Relaxed crystal structures

MgCrTe2 (P-3m1), relaxed in r2SCAN:
{"group": "P-3m1", "cell": {"a": 4.168, "c": 6.648}, "sites": [["Cr", "1a", 0, 0, 0], ["Mg", "1b", 0, 0, 0.5], ["Te", "2d", "1/3", "2/3", 0.2396]]}

CuCrTe2 (P-3m1), relaxed in r2SCAN:
{"group": "P-3m1", "cell": {"a": 4.116, "c": 5.933}, "sites": [["Cr", "1a", 0, 0, 0], ["Cu", "1b", 0, 0, 0.5], ["Te", "2d", "1/3", "2/3", 0.2478]]}

InCrTe2 (P-3m1), relaxed in r2SCAN:
{"group": "P-3m1", "cell": {"a": 4.115, "c": 7.677}, "sites": [["Cr", "1a", 0, 0, 0], ["In", "1b", 0, 0, 0.5], ["Te", "2d", "1/3", "2/3", 0.1918]]}

LiCr2Te4 (C2/m), relaxed in r2SCAN:
{"group": "C2/m", "cell": {"a": 14.833, "b": 3.959, "c": 6.843, "beta": 117.51}, "sites": [["Li", "2a", 0, 0, 0], ["Cr", "4i", 0.2509, 0, 0.2558], ["Te", "4i", 0.134, 0, 0.4701], ["Te", "4i", 0.3636, 0, 0.0324]]}

AlCr2Te4 (Fd-3m), relaxed in r2SCAN:
{"group": "Fd-3m", "origin": 2, "cell": {"a": 11.53}, "sites": [["Al", "8a", 0.125, 0.125, 0.125], ["Cr", "16d", 0.5, 0.5, 0.5], ["Te", "32e", 0.2584, 0.2584, 0.2584]]}

GaCr2Te4 (Fd-3m), relaxed in r2SCAN:
{"group": "Fd-3m", "origin": 2, "cell": {"a": 11.544}, "sites": [["Ga", "8a", 0.125, 0.125, 0.125], ["Cr", "16d", 0.5, 0.5, 0.5], ["Te", "32e", 0.2603, 0.2603, 0.2603]]}

InCr2Te4 (Fd-3m), relaxed in r2SCAN:
{"group": "Fd-3m", "origin": 2, "cell": {"a": 11.806}, "sites": [["In", "8a", 0.125, 0.125, 0.125], ["Cr", "16d", 0.5, 0.5, 0.5], ["Te", "32e", 0.2642, 0.2642, 0.2642]]}

LiCr2Te4 (Fd-3m), relaxed in r2SCAN:
{"group": "Fd-3m", "origin": 2, "cell": {"a": 11.422}, "sites": [["Li", "8a", 0.125, 0.125, 0.125], ["Cr", "16d", 0.5, 0.5, 0.5], ["Te", "32e", 0.2604, 0.2604, 0.2604]]}

Cr2SiTe4 (Fd-3m), relaxed in r2SCAN:
{"group": "Fd-3m", "origin": 2, "cell": {"a": 11.522}, "sites": [["Si", "8a", 0.125, 0.125, 0.125], ["Cr", "16d", 0.5, 0.5, 0.5], ["Te", "32e", 0.2594, 0.2594, 0.2594]]}

ZnCrTe2 (I-42d), relaxed in r2SCAN:
{"group": "I-42d", "cell": {"a": 6.243, "c": 12.113}, "sites": [["Zn", "4a", 0, 0, 0], ["Cr", "4b", 0, 0, 0.5], ["Te", "8d", 0.2424, 0.25, 0.125]]}
